Relaxed structures from a DFT study of an O vacancy near the interface of amorphous Al2O3 on amorphous InGa3Zn2O8

They can include metastable forms and reference structures, such as a clean host or a free molecule. Learned potentials proposed many of the starting structures, and made any amorphous part.

A periodic cell (Al52Ga30In10O157Zn20), relaxed in r2SCAN:
269
Lattice="11 0 0 0 11 0 0 0 25.3497" pbc="T T T"
Ga 8.27 4.337 0.222
O 7.898 9.147 0.184
O 0.337 9.912 0.225
Zn 7.2 0.055 0.388
O 5.459 6.974 0.403
Al 7.149 7.515 0.382
In 2.473 3.71 0.475
Zn 3.743 0.6 0.588
O 8.143 6.082 0.946
Ga 3.533 7.261 0.878
Ga 9.656 9.088 0.906
Ga 5.413 5.036 0.981
O 3.578 5.357 1.122
O 5.734 3.082 1.179
O 1.647 7.848 1.175
In 0.336 6.228 1.456
O 9.162 3.629 1.617
O 3.412 9.993 1.579
O 3.063 2.119 1.682
O 0.308 0.961 1.771
Zn 10.868 2.815 1.81
Zn 1.531 9.801 1.877
O 6.208 0.232 2.074
O 9.045 10.456 2.1
O 0.956 4.34 2.311
O 9.946 7.718 2.317
O 7.096 7.985 2.517
Ga 6.038 1.971 2.574
O 4 7.721 2.688
O 5.932 5.405 2.766
Zn 8.384 6.478 2.849
Ga 10.282 0.271 3.23
Ga 5.653 7.181 3.326
Ga 3.965 9.736 3.319
In 7.342 9.952 3.325
Zn 8.565 3.766 3.407
Ga 2.895 1.896 3.467
O 0.474 9.78 3.58
O 7.407 2.303 3.745
O 0.992 6.621 3.679
O 4.714 2.422 3.877
O 2.951 0.186 4.017
Zn 4.806 4.452 3.955
Ga 10.811 8.037 3.962
Ga 1.38 4.679 4.081
O 10.059 1.861 4.229
Zn 2.828 7.061 4.211
O 5.526 9.614 4.296
O 8.651 5.376 4.363
O 1.867 2.857 4.603
O 3.162 5.191 4.69
O 8.762 10.624 4.806
O 3.074 8.786 4.964
Ga 8.344 1.471 5.149
O 5.383 7.136 5.147
Zn 1.75 10.231 5.127
Ga 5.457 2.343 5.622
O 5.942 4.136 5.619
O 10.127 7.938 5.621
O 0.546 4.658 5.766
Zn 10.691 2.877 5.869
Ga 4.741 8.774 5.921
O 6.685 1.042 6.007
In 7.803 4.994 6.287
O 8.735 2.847 6.434
Zn 4.827 5.797 6.377
In 2.441 3.818 6.595
Zn 10.795 6.265 6.621
In 9.168 9.528 6.646
O 0.687 10.23 6.68
O 4.01 2.34 6.756
O 4.595 10.387 6.921
O 7.126 9.093 7.146
O 0.931 2.447 7.438
Ga 6.377 10.759 7.359
O 9.252 5.686 7.528
O 1.393 6.981 7.488
O 6.342 5.952 7.626
Zn 1.546 0.61 7.684
O 3.705 5.03 7.746
O 4.291 7.982 7.704
Ga 0.921 8.689 7.783
O 8.838 0.217 8.026
In 8.048 2.207 8.437
O 10.163 8.823 8.44
Ga 4.445 1.852 8.473
O 6.144 1.129 8.647
Ga 3.902 9.723 8.596
Zn 2.977 6.687 8.669
In 6.233 7.774 8.749
O 3.147 0.642 8.863
Ga 5.47 4.776 8.938
O 2.117 9.349 8.976
O 7.153 3.971 9.127
Ga 0.376 2.7 9.23
Zn 8.819 5.111 9.302
O 9.652 3.189 9.521
O 5.515 9.659 9.585
O 0.257 0.828 9.7
O 4.529 3.229 9.681
Ga 9.581 10.903 9.74
O 1.653 3.923 9.789
O 4.892 6.271 9.914
O 7.842 7.216 9.947
Ga 9.559 7.855 9.875
O 10.197 6.222 10.349
Zn 1.897 10.95 10.311
Zn 6.293 0.21 10.542
O 8.196 0.966 10.542
O 2.338 6.902 10.722
Ga 3.102 3.307 10.816
O 9.793 9.436 10.946
In 0.869 5.393 11.154
O 3.002 9.838 11.386
O 2.432 1.743 11.531
In 9.089 2.596 11.61
Zn 7.723 6.309 11.721
Ga 4.272 6.429 11.669
Ga 2.194 8.344 11.947
O 5.298 1.049 12.025
O 10.979 3.518 11.96
O 3.477 4.675 12.022
O 8.209 4.488 12.16
O 5.96 6.956 12.351
Zn 3.621 0.251 12.527
O 10.236 1.131 12.822
Ga 1.021 1.585 12.766
Ga 9.797 9.07 12.768
O 8.424 7.834 12.961
O 0.599 8.319 12.992
O 3.436 7.487 13.054
O 0.677 5.607 13.29
Ga 6.153 1.891 13.369
O 1.884 0.098 13.517
Ga 6.651 8.273 13.474
O 7.993 2.144 13.641
O 5.969 3.704 13.682
Al 0.022 4.044 13.666
Zn 4.111 4.201 13.733
Al 7.799 4.109 13.833
O 6.544 10.066 13.768
O 1.225 2.834 14.091
Al 0.719 7.035 14.247
O 9.675 10.048 14.331
Ga 9.404 0.978 14.552
O 9.526 4.057 14.614
O 7.48 5.628 14.807
Al 3.711 7.523 14.851
O 4.191 5.731 15.04
O 5.511 1.399 15.1
O 5.767 7.657 15.086
O 3.287 9.329 15.109
Al 1.932 10.504 15.139
O 2.058 6.799 15.33
O 10.315 7.288 15.251
Al 6.468 10.886 15.293
O 3.292 3.434 15.47
Al 5.867 5.846 15.634
Al 8.769 6.516 15.715
Al 1.428 2.502 15.846
Al 2.547 5.104 15.848
Al 9.935 9.011 15.752
O 8.069 0.382 15.924
O 10.503 1.904 15.934
O 2.289 0.956 16.066
Al 4.817 2.744 16.134
O 0.839 4.28 16.131
O 8.311 8.255 16.12
O 0.592 9.712 16.098
Al 9.831 3.588 16.397
O 5.833 4.183 16.492
O 5.726 9.857 16.498
Al 6.607 8.28 16.718
Al 4.052 9.43 16.705
O 8.118 2.895 17.016
O 9 5.224 16.951
O 4.08 7.707 16.984
O 6.698 6.461 17.198
Al 7.343 4.464 17.378
Al 8.056 1.212 17.5
O 4.433 1.995 17.647
O 2.677 5.281 17.597
O 2.956 10.236 17.72
O 1.602 2.555 17.803
Al 1.141 9.682 17.837
Al 2.78 1.082 17.925
Al 2.872 6.976 18.017
Al 1.154 4.367 18.146
O 10.355 3.504 18.219
O 1.501 8.014 18.245
O 6.636 0.606 18.383
O 10.355 9.156 18.409
O 0.166 5.824 18.47
O 6.905 8.635 18.453
O 0.984 0.273 18.648
O 9.403 0.806 18.591
Al 10.977 1.835 18.57
Al 9.55 5.158 18.943
Al 7.338 6.948 18.964
Al 10.883 7.482 19.022
O 7.531 4.949 19.086
Al 5.292 1.651 19.216
O 9.09 6.958 19.176
Al 6.487 10.114 19.437
Al 9.5 10.249 19.511
O 3.509 6.716 19.636
O 3.548 1.061 19.655
O 4.894 9.369 19.914
O 1.726 4.295 20.002
O 6.287 2.918 20.07
O 0.474 1.951 20.29
O 6.098 6.669 20.266
O 7.989 9.919 20.399
Al 1.044 0.257 20.526
Al 6.28 4.741 20.483
Al 4.695 7.735 20.503
O 9.906 4.807 20.647
Al 3.028 5.305 20.563
O 2.256 9.903 20.593
O 5.814 0.535 20.697
O 0.591 7.359 20.736
Al 3.933 10.677 20.698
O 10.533 10.372 20.908
O 4.499 4.47 21.007
Al 1.305 3.088 21.277
Al 6.817 1.928 21.52
Al 1.8 8.467 21.509
Al 0.243 5.739 21.582
O 3.543 7.952 21.868
O 8.477 2.579 22.012
O 7.269 4.963 22.001
O 2.174 5.782 22.106
O 2.766 2.67 22.235
Al 9.008 4.368 22.153
Al 7.745 9.769 22.168
O 1.138 0.54 22.308
O 3.935 0.07 22.46
O 0.331 3.96 22.451
O 6.149 9.294 22.648
O 7.41 0.472 22.737
Al 4.271 3.65 22.695
O 9.93 6.111 22.739
Al 10.738 10.314 22.72
O 5.739 2.588 22.801
O 9.231 9.123 22.857
O 0.953 8.938 23.038
Al 2.598 1.057 23.079
Al 3.372 6.69 23.104
Al 5.563 10.869 23.14
O 4.738 5.607 23.224
Al 6.496 5.702 23.426
Al 8.652 1.642 23.554
Al 9.274 7.476 23.589
O 10.087 0.607 23.929
O 7.57 7.003 23.949
O 9.268 3.92 24.038
Al 0.042 4.022 24.174
O 4.046 3.221 24.453
O 2.809 7.593 24.464
O 5.368 0.633 24.747
O 2.198 0.656 24.716
Al 5.825 2.536 24.723
O 6.559 4.481 24.761
Al 1.121 8.363 24.773
O 7.617 1.91 24.958
O 10.38 7.671 24.992
O 0.556 2.637 25.136
O 0.964 5.207 25.055
Al 0.482 0.79 25.273

A periodic cell (Al52Ga30In10O157Zn20), relaxed in r2SCAN:
269
Lattice="11 0 0 0 11 0 0 0 25.3497" pbc="T T T"
O 7.824 9.253 0.23
Zn 6.963 0.056 0.35
Ga 8.302 3.812 0.253
O 0.269 9.872 0.265
O 5.406 7.128 0.447
In 2.462 3.781 0.486
Zn 3.638 0.596 0.636
Ga 5.475 5.156 0.93
Ga 3.437 7.255 0.947
Ga 9.54 9.064 0.948
O 8.966 5.399 1.123
O 5.746 3.108 1.172
O 3.626 5.367 1.201
O 1.515 7.733 1.213
In 10.993 6.14 1.252
O 3 2.169 1.685
O 8.93 2.783 1.67
O 3.302 10.019 1.677
O 0.364 0.932 1.788
Zn 10.855 2.803 1.759
Zn 1.439 9.676 1.896
O 6.194 0.267 2.143
O 9.022 10.424 2.207
O 0.801 4.386 2.314
O 9.878 7.723 2.321
Ga 6.052 2.019 2.576
O 5.995 5.485 2.732
Zn 8.295 6.375 2.684
O 3.958 7.752 2.745
O 7.231 7.95 3.007
Ga 10.3 0.293 3.178
Zn 8.605 3.682 3.285
Ga 5.629 7.238 3.367
Ga 3.89 9.794 3.396
In 7.306 9.97 3.393
Ga 2.844 1.932 3.463
O 0.416 9.763 3.62
O 4.662 2.494 3.842
Zn 4.769 4.518 3.837
O 0.951 6.65 3.847
O 7.259 2.369 3.944
Ga 10.717 8.014 3.949
O 2.908 0.259 4.116
Ga 1.288 4.752 4.06
O 10.037 1.768 4.31
O 8.686 5.247 4.285
Zn 2.792 7.087 4.259
O 5.447 9.704 4.372
O 1.781 2.889 4.581
O 3.128 5.17 4.655
O 8.617 10.62 4.949
O 2.985 8.834 5.022
Zn 1.648 10.266 5.124
Ga 8.331 1.469 5.208
O 5.221 7.179 5.183
Ga 5.527 2.424 5.525
O 5.923 4.239 5.569
O 10.075 7.963 5.643
Zn 10.719 2.87 5.847
O 0.542 4.661 5.809
Ga 4.643 8.815 5.956
O 6.684 1.147 6.162
In 7.822 4.986 6.197
Zn 4.819 5.786 6.377
O 8.769 2.855 6.472
In 2.465 3.82 6.509
Zn 10.782 6.29 6.594
O 4.082 2.406 6.714
In 9.132 9.528 6.684
O 0.617 10.263 6.702
O 4.557 10.411 6.986
O 7.109 9.13 7.242
O 0.969 2.443 7.44
Ga 6.332 10.782 7.388
O 9.21 5.717 7.479
O 1.351 7.017 7.512
O 6.33 5.964 7.633
Zn 1.533 0.587 7.73
O 3.66 5.048 7.73
O 4.239 8.02 7.775
Ga 0.887 8.721 7.787
O 8.865 0.241 8.065
Ga 4.456 1.888 8.429
In 8.036 2.204 8.437
O 10.136 8.841 8.463
O 6.128 1.129 8.715
Zn 2.942 6.683 8.665
Ga 3.878 9.751 8.666
In 6.197 7.783 8.767
O 3.148 0.713 8.878
Ga 5.472 4.793 8.931
O 2.058 9.467 8.954
O 7.146 3.968 9.112
Ga 0.379 2.731 9.206
Zn 8.8 5.128 9.25
O 9.653 3.206 9.506
O 5.489 9.662 9.649
O 0.257 0.869 9.715
O 4.518 3.261 9.651
O 1.643 3.947 9.798
Ga 9.592 10.935 9.77
O 4.891 6.268 9.932
O 7.823 7.243 9.95
Ga 9.533 7.883 9.899
O 10.173 6.234 10.31
Zn 1.914 0.04 10.352
Zn 6.285 0.226 10.569
O 8.206 0.99 10.563
O 2.292 6.921 10.686
Ga 3.106 3.335 10.808
O 9.791 9.467 10.961
In 0.838 5.419 11.147
O 3.007 9.855 11.36
O 2.445 1.769 11.532
In 9.115 2.614 11.621
Zn 7.751 6.324 11.727
Ga 4.324 6.423 11.698
Ga 2.211 8.349 11.924
O 5.305 1.064 12.043
O 10.982 3.55 11.964
O 3.502 4.686 12.024
O 8.22 4.502 12.142
O 5.998 6.967 12.36
Zn 3.655 0.231 12.549
O 10.274 1.135 12.818
Ga 1.057 1.599 12.797
Ga 9.825 9.105 12.801
O 8.456 7.861 12.94
O 3.467 7.506 13.023
O 0.619 8.343 12.967
O 0.669 5.651 13.265
Ga 6.173 1.915 13.38
O 1.93 0.108 13.518
Ga 6.69 8.285 13.493
O 8.019 2.168 13.612
O 5.981 3.727 13.659
Al 0.051 4.08 13.675
Al 7.82 4.132 13.825
Zn 4.109 4.214 13.756
O 6.57 10.084 13.76
O 1.275 2.881 14.075
Al 0.733 7.069 14.241
O 9.717 10.06 14.372
Ga 9.441 0.994 14.564
O 9.547 4.086 14.602
O 7.503 5.653 14.786
Al 3.741 7.548 14.847
O 4.217 5.757 15.034
O 5.528 1.412 15.096
O 5.795 7.668 15.082
O 3.358 9.358 15.091
Al 1.992 10.524 15.156
O 2.088 6.834 15.29
O 10.34 7.311 15.255
Al 6.494 10.898 15.295
O 3.311 3.478 15.489
Al 5.892 5.854 15.63
Al 8.793 6.532 15.714
Al 1.468 2.555 15.845
Al 9.976 9.024 15.827
O 8.094 0.419 15.898
O 10.539 1.947 15.897
Al 2.574 5.171 15.891
O 2.314 1.004 16.044
Al 4.83 2.76 16.139
O 0.876 4.327 16.124
O 8.325 8.265 16.106
O 0.662 9.705 16.078
Al 9.857 3.622 16.401
O 5.861 4.188 16.474
O 5.77 9.86 16.498
Al 6.633 8.271 16.729
Al 4.097 9.436 16.714
O 9.027 5.247 16.943
O 8.147 2.928 16.982
O 4.107 7.716 16.978
O 6.725 6.448 17.192
Al 7.367 4.489 17.377
Al 8.072 1.252 17.479
O 4.422 2.01 17.637
O 2.707 5.358 17.639
O 2.963 10.26 17.663
O 1.622 2.585 17.798
Al 1.188 9.673 17.822
Al 2.779 1.096 17.921
O 10.378 3.517 18.218
Al 1.204 4.4 18.19
Al 2.988 7.036 18.151
O 6.639 0.651 18.316
O 1.544 8.021 18.296
O 10.353 9.139 18.289
O 9.445 0.834 18.523
O 0.175 5.819 18.503
O 6.937 8.618 18.45
O 0.993 0.269 18.621
Al 0.009 1.855 18.567
Al 9.562 5.146 18.983
Al 7.359 6.939 18.994
Al 10.91 7.476 19.041
O 7.561 4.926 19.092
Al 5.279 1.669 19.195
O 9.114 6.955 19.212
Al 6.466 10.137 19.359
Al 9.542 10.272 19.417
O 3.514 1.071 19.648
O 4.843 9.386 19.745
O 3.621 6.814 19.759
O 1.806 4.321 20.02
O 6.228 2.921 20.097
O 0.527 1.947 20.28
O 6.166 6.645 20.305
O 8.019 10.031 20.267
Al 1.076 0.237 20.51
Al 6.282 4.738 20.514
O 5.771 0.524 20.603
Al 3.07 5.399 20.616
O 2.273 9.885 20.581
O 9.893 4.747 20.684
Al 3.972 10.67 20.668
O 0.596 7.328 20.763
Al 4.952 7.921 20.779
O 10.558 10.332 20.836
O 4.5 4.501 21.076
Al 1.395 3.071 21.257
Al 1.831 8.449 21.522
Al 6.673 1.835 21.552
Al 0.223 5.71 21.638
O 8.382 2.4 21.968
O 7.292 4.891 22.037
O 3.556 8.009 21.969
O 6.084 8.986 22.007
Al 7.694 9.694 21.974
Al 8.973 4.198 22.144
O 2.812 2.571 22.242
O 2.2 5.806 22.163
O 1.135 0.484 22.296
O 0.407 3.93 22.424
O 3.989 10.919 22.482
Al 4.244 3.647 22.695
O 9.165 9.067 22.747
Al 10.707 10.261 22.662
O 7.254 0.253 22.79
O 5.71 2.634 22.831
O 9.909 6.049 22.805
O 0.911 8.902 23.042
Al 2.629 0.931 23.062
Al 3.387 6.72 23.169
O 4.801 5.697 23.288
Al 5.434 10.336 23.43
Al 8.558 1.467 23.502
Al 6.557 5.665 23.454
Al 9.217 7.454 23.563
O 10.042 0.519 23.896
O 7.463 7.127 23.893
O 9.294 3.71 23.97
Al 0.05 3.928 24.126
O 4.022 3.341 24.469
O 2.747 7.588 24.526
O 2.163 0.579 24.699
Al 5.7 2.498 24.709
O 5.204 0.71 24.787
Al 1.048 8.335 24.79
O 7.526 1.936 24.874
O 6.686 4.596 24.878
Al 6.446 8.301 24.916
O 0.971 5.133 24.998
O 10.289 7.676 24.98
O 0.534 2.577 25.148
Al 0.457 0.731 25.266

A periodic cell (Al52Ga30In10O157Zn20, charge +1, net moment 1 μB), relaxed in r2SCAN:
269
Lattice="11 0 0 0 11 0 0 0 25.3497" pbc="T T T"
O 5.318 7.659 0.141
O 7.867 9.411 0.072
O 0.256 9.926 0.207
Ga 8.381 3.912 0.317
In 2.484 3.843 0.511
Zn 7.548 0.331 0.643
Zn 3.682 0.631 0.649
Ga 3.554 7.452 0.814
Ga 9.556 9.098 0.879
Ga 5.451 4.946 1.001
O 3.717 5.508 0.972
O 9.087 5.458 1.122
O 5.765 3.065 1.207
O 1.59 7.839 1.165
In 0.123 6.214 1.325
O 3.326 10.006 1.596
O 3.058 2.212 1.683
O 8.982 2.81 1.67
O 0.376 0.939 1.808
Zn 10.906 2.823 1.805
Zn 1.435 9.777 1.879
O 6.253 0.292 2.126
O 8.974 10.55 2.065
O 0.944 4.371 2.259
O 9.88 7.821 2.274
Ga 6.031 2.002 2.658
O 5.983 5.498 2.696
Zn 8.357 6.395 2.691
O 4.006 7.755 2.674
O 7.248 7.963 2.904
Ga 10.248 0.32 3.203
Ga 5.656 7.264 3.349
Ga 3.891 9.759 3.332
Zn 8.698 3.639 3.356
In 7.304 9.96 3.401
Ga 2.855 1.939 3.463
O 0.388 9.805 3.59
O 0.904 6.636 3.661
O 7.283 2.401 3.935
O 4.661 2.499 3.876
Zn 4.825 4.551 3.933
Ga 10.719 8.047 3.924
O 2.901 0.232 4.026
Ga 1.319 4.732 4.045
Zn 2.764 7.083 4.112
O 10.008 1.87 4.264
O 8.675 5.265 4.272
O 5.443 9.657 4.316
O 1.795 2.888 4.58
O 3.122 5.21 4.597
O 8.723 10.648 4.835
O 2.98 8.802 4.934
Zn 1.671 10.264 5.101
Ga 8.314 1.479 5.21
O 5.265 7.151 5.154
Ga 5.492 2.402 5.584
O 5.905 4.216 5.602
O 10.078 7.957 5.606
O 0.531 4.686 5.761
Zn 10.668 2.915 5.883
Ga 4.628 8.781 5.914
O 6.654 1.063 6.071
In 7.805 5.004 6.199
Zn 4.795 5.827 6.41
O 8.722 2.857 6.476
In 2.433 3.823 6.534
Zn 10.77 6.294 6.598
O 4.032 2.377 6.725
In 9.139 9.535 6.653
O 0.647 10.247 6.681
O 4.534 10.383 6.93
O 7.111 9.112 7.175
O 0.928 2.462 7.428
Ga 6.311 10.751 7.373
O 9.211 5.704 7.481
O 1.353 7.003 7.488
O 6.331 5.943 7.632
Zn 1.511 0.612 7.697
O 3.647 5.037 7.729
O 4.242 7.982 7.715
Ga 0.891 8.708 7.779
O 8.851 0.235 8.024
Ga 4.422 1.868 8.442
O 10.132 8.83 8.436
In 8.018 2.199 8.456
Ga 3.863 9.723 8.612
O 6.11 1.125 8.668
Zn 2.928 6.675 8.671
In 6.202 7.771 8.74
O 3.122 0.668 8.854
Ga 5.466 4.777 8.946
O 2.072 9.382 8.977
Ga 0.362 2.711 9.215
O 7.136 3.964 9.16
Zn 8.793 5.113 9.254
O 9.639 3.194 9.512
O 5.488 9.66 9.578
O 0.249 0.839 9.689
O 4.503 3.239 9.659
Ga 9.578 10.908 9.733
O 1.633 3.923 9.797
O 4.869 6.267 9.914
O 7.812 7.223 9.944
Ga 9.528 7.856 9.867
O 10.167 6.215 10.316
Zn 1.894 10.979 10.323
Zn 6.266 0.212 10.542
O 8.186 0.967 10.534
O 2.3 6.89 10.709
Ga 3.087 3.305 10.811
O 9.78 9.437 10.934
In 0.828 5.389 11.149
O 2.99 9.831 11.376
O 2.426 1.737 11.534
In 9.082 2.593 11.607
Zn 7.716 6.293 11.712
Ga 4.273 6.409 11.675
Ga 2.184 8.332 11.931
O 5.289 1.032 12.038
O 10.965 3.511 11.961
O 3.481 4.661 12.022
O 8.203 4.477 12.168
O 5.956 6.931 12.359
Zn 3.615 0.229 12.537
O 10.23 1.119 12.813
Ga 1.015 1.569 12.77
Ga 9.789 9.061 12.754
O 8.419 7.825 12.946
O 3.426 7.473 13.041
O 0.59 8.305 12.981
O 0.667 5.592 13.284
Ga 6.151 1.871 13.382
O 1.877 0.078 13.519
Ga 6.649 8.251 13.479
O 7.991 2.125 13.642
O 5.968 3.682 13.694
Al 0.014 4.03 13.67
Zn 4.113 4.18 13.732
Al 7.793 4.096 13.841
O 6.535 10.045 13.778
O 1.217 2.817 14.093
Al 0.714 7.02 14.238
O 9.669 10.036 14.318
Ga 9.395 0.964 14.549
O 9.519 4.041 14.622
O 7.474 5.611 14.823
Al 3.704 7.5 14.84
O 4.189 5.712 15.038
O 5.509 1.378 15.111
O 5.765 7.639 15.095
O 3.273 9.303 15.11
Al 1.915 10.477 15.141
O 10.306 7.268 15.238
O 2.052 6.776 15.323
Al 6.462 10.864 15.303
O 3.289 3.408 15.467
Al 5.861 5.829 15.649
Al 8.768 6.492 15.725
Al 9.924 8.99 15.727
Al 1.423 2.475 15.848
Al 2.54 5.077 15.839
O 8.065 0.357 15.933
O 10.495 1.879 15.934
O 2.279 0.925 16.071
Al 4.813 2.726 16.142
O 0.831 4.254 16.133
O 8.312 8.236 16.131
O 0.573 9.686 16.112
Al 9.831 3.565 16.403
O 5.827 4.167 16.51
O 5.72 9.839 16.512
Al 6.608 8.265 16.729
Al 4.043 9.405 16.701
O 8.115 2.871 17.032
O 8.999 5.203 16.966
O 4.076 7.684 16.993
O 6.696 6.449 17.218
Al 7.34 4.438 17.396
Al 8.056 1.185 17.511
O 2.677 5.25 17.585
O 4.426 1.966 17.653
O 2.958 10.204 17.734
O 1.601 2.527 17.804
Al 2.773 1.048 17.929
Al 1.129 9.654 17.851
Al 2.857 6.943 18.002
Al 1.162 4.337 18.149
O 10.357 3.48 18.226
O 1.5 7.989 18.261
O 6.637 0.585 18.415
O 0.183 5.801 18.486
O 6.917 8.626 18.471
O 10.367 9.136 18.48
O 9.396 0.775 18.613
Al 10.977 1.81 18.579
O 0.991 0.248 18.658
Al 9.562 5.138 18.939
Al 7.349 6.929 18.971
O 7.534 4.927 19.107
Al 10.893 7.456 19.056
Al 5.28 1.629 19.222
O 9.097 6.935 19.187
Al 6.494 10.092 19.457
O 3.501 6.674 19.62
Al 9.487 10.227 19.553
O 3.557 1.025 19.672
O 1.76 4.254 20.004
O 4.939 9.337 20.013
O 6.249 2.911 20.076
O 0.494 1.93 20.291
O 6.111 6.652 20.285
Al 1.05 0.233 20.531
Al 6.288 4.734 20.506
Al 4.674 7.675 20.474
O 7.964 9.89 20.474
O 9.926 4.808 20.646
Al 3.037 5.279 20.578
O 2.267 9.877 20.626
O 5.823 0.514 20.741
Al 3.939 10.655 20.735
O 0.603 7.324 20.78
O 10.519 10.393 20.941
O 4.518 4.484 21.057
Al 1.355 3.042 21.277
Al 6.816 1.935 21.506
Al 0.27 5.692 21.605
Al 1.814 8.444 21.553
O 8.48 2.572 21.906
O 3.579 7.911 21.878
O 7.284 4.925 22.045
Al 9.027 4.33 22.118
O 2.21 5.744 22.126
O 1.159 0.548 22.308
O 2.807 2.647 22.273
Al 7.793 9.856 22.25
O 0.367 3.924 22.425
O 3.97 0.041 22.5
Al 4.284 3.665 22.727
Al 10.752 10.343 22.744
O 7.405 0.536 22.753
O 5.734 2.558 22.833
O 9.929 6.016 22.793
O 9.246 9.12 22.873
O 0.93 8.957 23.04
Al 2.613 1.027 23.102
Al 3.393 6.665 23.143
O 6.268 9.377 23.131
Al 5.587 0.059 23.232
O 4.803 5.62 23.283
Al 8.717 1.782 23.522
Al 6.561 5.673 23.487
Al 9.306 7.447 23.562
O 7.549 7.111 23.837
O 10.08 0.656 23.917
O 9.316 3.678 23.987
Al 0.085 3.976 24.147
O 2.709 7.602 24.412
O 4.088 3.309 24.5
O 2.185 0.629 24.727
Al 6.611 8.421 24.667
O 5.295 0.723 24.829
Al 5.753 2.494 24.773
Al 1.077 8.375 24.778
O 7.588 2.022 24.906
O 6.72 4.658 24.948
O 1.003 5.193 24.987
O 10.339 7.684 24.976
O 0.58 2.633 25.169
Al 0.482 0.794 25.297
